Relaxed structures: AgZn2GaS4

Films of AgZn2GaS4 with (100) faces were cut to different thicknesses. Each has the bulk's composition, and bare surfaces. Indices refer to the conventional cell of the ordered crystal (I-42m). On the tetragonal axes of the simpler crystal in which Ga and Ag aren't told apart, (100) is of the type {110}. The in-plane lattice was held at the bulk's, and all atoms relaxed.

AgZn2GaS4 (I-42m), relaxed in HSE06:
{"group": "I-42m", "cell": {"a": 5.583, "c": 10.69}, "sites": [["Ag", "2a", 0, 0, 0], ["Ga", "2b", 0, 0, 0.5], ["S", "8i", 0.2307, 0.2307, 0.6292], ["Zn", "4d", 0, 0.5, 0.25]]}

The (100) surface of AgZn2GaS4 (I-42m), 5.5 Å film, relaxed in HSE06:
16
Lattice="5.5828 0 0 0 10.6903 0 0 0 18.3246" pbc="T T F"
S 1.452 1.35 6.361
S 4.131 9.34 6.361
Ga 2.791 0 7.461
Zn 0.268 2.117 8.037
Zn 5.314 8.573 8.037
Ag 2.791 5.345 8.185
S 3.928 1.397 9.099
S 1.655 9.293 9.099
S 1.137 3.948 9.226
S 4.446 6.743 9.226
Ag 0 0 10.14
Zn 3.06 3.228 10.288
Zn 2.523 7.462 10.288
Ga 0 5.345 10.864
S 4.244 3.995 11.963
S 1.339 6.696 11.963

The (100) surface of AgZn2GaS4 (I-42m), 5.5 Å film, relaxed in PBEsol:
16
Lattice="5.4944 0 0 0 10.6304 0 0 0 18.3246" pbc="T T F"
S 1.391 1.331 6.343
S 4.103 9.299 6.343
Ga 2.747 0 7.443
Zn 0.255 2.076 8.041
Zn 5.239 8.554 8.041
Ag 2.747 5.315 8.395
S 3.821 1.415 9.096
S 1.674 9.216 9.096
S 1.074 3.901 9.228
S 4.421 6.73 9.228
Ag 0 0 9.93
Zn 3.002 3.239 10.284
Zn 2.492 7.391 10.284
Ga 0 5.315 10.882
S 4.138 3.984 11.982
S 1.356 6.646 11.982

The (100) surface of AgZn2GaS4 (I-42m), 5.5 Å film, relaxed in r2SCAN:
16
Lattice="5.5536 0 0 0 10.639 0 0 0 18.3246" pbc="T T F"
S 1.424 1.34 6.356
S 4.13 9.299 6.356
Ga 2.777 0 7.445
Zn 0.261 2.088 8.041
Zn 5.293 8.551 8.041
Ag 2.777 5.319 8.303
S 3.878 1.414 9.086
S 1.675 9.225 9.086
S 1.101 3.906 9.239
S 4.452 6.733 9.239
Ag 0 0 10.021
Zn 3.037 3.231 10.284
Zn 2.516 7.408 10.284
Ga 0 5.319 10.879
S 4.2 3.98 11.969
S 1.353 6.659 11.969

The (100) surface of AgZn2GaS4 (I-42m), 8.2 Å film, relaxed in HSE06:
24
Lattice="5.5828 0 0 0 10.6903 0 0 0 21.0718" pbc="T T F"
S 1.512 1.404 6.326
S 4.071 9.286 6.326
Ga 2.791 0 7.452
Zn 0.25 2.056 7.978
Zn 5.333 8.635 7.978
Ag 2.791 5.345 8.165
S 3.993 1.339 9.043
S 1.59 9.351 9.043
S 1.208 3.905 9.221
S 4.375 6.785 9.221
Ag 0 0 10.536
Zn 2.791 2.675 10.536
Ga 0 5.345 10.536
Zn 2.791 8.016 10.536
S 4.375 3.905 11.85
S 1.208 6.785 11.85
S 1.59 1.339 12.028
S 3.993 9.351 12.028
Ag 2.791 5.345 12.906
Zn 5.333 2.056 13.094
Zn 0.25 8.635 13.094
Ga 2.791 0 13.62
S 4.071 1.404 14.746
S 1.512 9.286 14.746

The (100) surface of AgZn2GaS4 (I-42m), 8.2 Å film, relaxed in PBEsol:
24
Lattice="5.4944 0 0 0 10.6304 0 0 0 21.0718" pbc="T T F"
S 1.471 1.386 6.331
S 4.023 9.245 6.331
Ga 2.747 0 7.476
Zn 0.235 1.985 7.993
Zn 5.26 8.645 7.993
Ag 2.747 5.315 8.449
S 3.924 1.312 9.086
S 1.57 9.318 9.086
S 1.157 3.83 9.216
S 4.337 6.801 9.216
Ag 0 0 10.536
Zn 2.747 2.677 10.536
Ga 0 5.315 10.536
Zn 2.747 7.954 10.536
S 4.337 3.83 11.856
S 1.157 6.801 11.856
S 1.57 1.312 11.986
S 3.924 9.318 11.986
Ag 2.747 5.315 12.623
Zn 5.26 1.985 13.079
Zn 0.235 8.645 13.079
Ga 2.747 0 13.596
S 4.023 1.386 14.741
S 1.471 9.245 14.741

The (100) surface of AgZn2GaS4 (I-42m), 8.2 Å film, relaxed in r2SCAN:
24
Lattice="5.5536 0 0 0 10.639 0 0 0 21.0718" pbc="T T F"
S 1.488 1.39 6.333
S 4.065 9.249 6.333
Ga 2.777 0 7.457
Zn 0.245 2.02 7.99
Zn 5.308 8.619 7.99
Ag 2.777 5.319 8.281
S 3.965 1.334 9.052
S 1.588 9.305 9.052
S 1.185 3.86 9.224
S 4.369 6.779 9.224
Ag 0 0 10.536
Zn 2.777 2.666 10.536
Ga 0 5.319 10.536
Zn 2.777 7.973 10.536
S 4.369 3.86 11.848
S 1.185 6.779 11.848
S 1.588 1.334 12.02
S 3.965 9.305 12.02
Ag 2.777 5.319 12.791
Zn 5.308 2.02 13.082
Zn 0.245 8.619 13.082
Ga 2.777 0 13.615
S 4.065 1.39 14.739
S 1.488 9.249 14.739

The (100) surface of AgZn2GaS4 (I-42m), 11.0 Å film, relaxed in HSE06:
32
Lattice="5.5828 0 0 0 10.6903 0 0 0 23.8189" pbc="T T F"
S 1.488 1.392 6.29
S 4.095 9.299 6.29
Ga 2.791 0 7.399
Zn 0.249 2.065 7.952
Zn 5.334 8.625 7.952
Ag 2.791 5.345 8.232
S 3.969 1.351 9
S 1.613 9.34 9
S 1.186 3.89 9.222
S 4.396 6.8 9.222
Ag 0 0 10.398
Zn 2.802 2.677 10.518
Zn 2.78 8.014 10.518
Ga 0 5.345 10.557
S 4.264 3.981 11.824
S 1.318 6.71 11.824
S 1.473 1.364 11.995
S 4.11 9.326 11.995
Ga 2.791 0 13.262
Zn 0.011 2.669 13.301
Zn 5.572 8.022 13.301
Ag 2.791 5.345 13.421
S 3.978 1.455 14.597
S 1.605 9.236 14.597
S 1.178 3.995 14.819
S 4.405 6.696 14.819
Ag 0 0 15.587
Zn 3.041 3.28 15.867
Zn 2.542 7.41 15.867
Ga 0 5.345 16.419
S 4.279 3.954 17.529
S 1.303 6.737 17.529

The (100) surface of AgZn2GaS4 (I-42m), 11.0 Å film, relaxed in PBEsol:
32
Lattice="5.4944 0 0 0 10.6304 0 0 0 23.8189" pbc="T T F"
S 1.429 1.367 6.323
S 4.065 9.263 6.323
Ga 2.747 0 7.437
Zn 0.237 1.998 8.009
Zn 5.257 8.633 8.009
Ag 2.747 5.315 8.536
S 3.877 1.349 9.055
S 1.618 9.281 9.055
S 1.123 3.832 9.251
S 4.371 6.799 9.251
Ag 0 0 10.335
Zn 2.731 2.682 10.549
Zn 2.763 7.949 10.549
Ga 0 5.315 10.608
S 4.147 3.97 11.869
S 1.348 6.66 11.869
S 1.4 1.345 11.95
S 4.095 9.286 11.95
Ga 2.747 0 13.211
Zn 5.479 2.634 13.27
Zn 0.016 7.997 13.27
Ag 2.747 5.315 13.484
S 3.87 1.483 14.568
S 1.624 9.147 14.568
S 1.129 3.966 14.764
S 4.365 6.665 14.764
Ag 0 0 15.283
Zn 2.984 3.317 15.81
Zn 2.51 7.313 15.81
Ga 0 5.315 16.382
S 4.177 3.948 17.496
S 1.318 6.682 17.496

The (100) surface of AgZn2GaS4 (I-42m), 11.0 Å film, relaxed in r2SCAN:
32
Lattice="5.5536 0 0 0 10.639 0 0 0 23.8189" pbc="T T F"
S 1.456 1.372 6.306
S 4.098 9.267 6.306
Ga 2.777 0 7.41
Zn 0.242 2.029 7.978
Zn 5.312 8.61 7.978
Ag 2.777 5.319 8.372
S 3.925 1.364 9.012
S 1.628 9.275 9.012
S 1.152 3.849 9.238
S 4.401 6.79 9.238
Ag 0 0 10.342
Zn 2.77 2.673 10.534
Zn 2.784 7.966 10.534
Ga 0 5.319 10.578
S 4.219 3.968 11.839
S 1.335 6.671 11.839
S 1.442 1.352 11.98
S 4.111 9.287 11.98
Ga 2.777 0 13.241
Zn 5.547 2.647 13.285
Zn 0.007 7.992 13.285
Ag 2.777 5.319 13.476
S 3.929 1.47 14.581
S 1.624 9.169 14.581
S 1.149 3.956 14.807
S 4.405 6.683 14.807
Ag 0 0 15.447
Zn 3.018 3.291 15.841
Zn 2.535 7.348 15.841
Ga 0 5.319 16.409
S 4.232 3.947 17.513
S 1.321 6.692 17.513

The (100) surface of AgZn2GaS4 (I-42m), 13.7 Å film, relaxed in HSE06:
40
Lattice="5.5828 0 0 0 10.6903 0 0 0 26.5661" pbc="T T F"
S 1.495 1.395 6.27
S 4.088 9.296 6.27
Ga 2.791 0 7.383
Zn 0.249 2.06 7.931
Zn 5.333 8.631 7.931
Ag 2.791 5.345 8.179
S 3.978 1.338 8.986
S 1.604 9.353 8.986
S 1.197 3.889 9.188
S 4.386 6.801 9.188
Ag 0 0 10.425
Zn 2.803 2.665 10.495
Ga 0 5.345 10.507
Zn 2.779 8.025 10.495
S 4.289 3.97 11.784
S 1.294 6.72 11.784
S 1.494 1.377 11.992
S 4.089 9.314 11.992
Ga 2.791 0 13.283
Zn 0 2.66 13.283
Ag 2.791 5.345 13.283
Zn 0 8.031 13.283
S 4.089 1.377 14.574
S 1.494 9.314 14.574
S 1.294 3.97 14.782
S 4.289 6.72 14.782
Ag 0 0 16.141
Zn 2.779 2.665 16.071
Ga 0 5.345 16.059
Zn 2.803 8.025 16.071
S 4.386 3.889 17.378
S 1.197 6.801 17.378
S 1.604 1.338 17.58
S 3.978 9.353 17.58
Ag 2.791 5.345 18.388
Zn 5.333 2.06 18.635
Zn 0.249 8.631 18.635
Ga 2.791 0 19.183
S 4.088 1.395 20.296
S 1.495 9.296 20.296

The (100) surface of AgZn2GaS4 (I-42m), 13.7 Å film, relaxed in PBEsol:
40
Lattice="5.4944 0 0 0 10.6304 0 0 0 26.5661" pbc="T T F"
S 1.442 1.374 6.323
S 4.053 9.257 6.323
Ga 2.747 0 7.444
Zn 0.238 1.994 8.004
Zn 5.257 8.636 8.004
Ag 2.747 5.315 8.499
S 3.895 1.326 9.065
S 1.599 9.304 9.065
S 1.142 3.826 9.238
S 4.352 6.805 9.238
Ag 0 0 10.411
Zn 2.739 2.66 10.544
Zn 2.756 7.971 10.544
Ga 0 5.315 10.569
S 4.195 3.937 11.837
S 1.3 6.693 11.837
S 1.439 1.354 11.984
S 4.055 9.276 11.984
Ga 2.747 0 13.283
Zn 0 2.631 13.283
Ag 2.747 5.315 13.283
Zn 0 7.999 13.283
S 4.055 1.354 14.583
S 1.439 9.276 14.583
S 1.3 3.937 14.729
S 4.195 6.693 14.729
Zn 2.756 2.66 16.022
Ga 0 5.315 15.997
Zn 2.739 7.971 16.022
Ag 0 0 16.155
S 4.352 3.826 17.328
S 1.142 6.805 17.328
S 1.599 1.326 17.501
S 3.895 9.304 17.501
Ag 2.747 5.315 18.067
Zn 5.257 1.994 18.562
Zn 0.238 8.636 18.562
Ga 2.747 0 19.122
S 4.053 1.374 20.244
S 1.442 9.257 20.244

The (100) surface of AgZn2GaS4 (I-42m), 13.7 Å film, relaxed in r2SCAN:
40
Lattice="5.5536 0 0 0 10.639 0 0 0 26.5661" pbc="T T F"
S 1.466 1.379 6.293
S 4.087 9.26 6.293
Ga 2.777 0 7.402
Zn 0.244 2.025 7.963
Zn 5.31 8.614 7.963
Ag 2.777 5.319 8.316
S 3.941 1.344 9.007
S 1.612 9.295 9.007
S 1.17 3.847 9.211
S 4.384 6.792 9.211
Ag 0 0 10.399
Zn 2.777 2.656 10.515
Ga 0 5.319 10.531
Zn 2.776 7.983 10.515
S 4.259 3.942 11.8
S 1.294 6.697 11.8
S 1.475 1.366 11.992
S 4.078 9.273 11.992
Ga 2.777 0 13.283
Zn 0 2.64 13.283
Ag 2.777 5.319 13.283
Zn 0 7.999 13.283
S 4.078 1.366 14.574
S 1.475 9.273 14.574
S 1.294 3.942 14.766
S 4.259 6.697 14.766
Ga 0 5.319 16.035
Zn 2.776 2.656 16.051
Zn 2.777 7.983 16.051
Ag 0 0 16.168
S 4.384 3.847 17.355
S 1.17 6.792 17.355
S 1.612 1.344 17.559
S 3.941 9.295 17.559
Ag 2.777 5.319 18.25
Zn 5.31 2.025 18.603
Zn 0.244 8.614 18.603
Ga 2.777 0 19.164
S 4.087 1.379 20.273
S 1.466 9.26 20.273
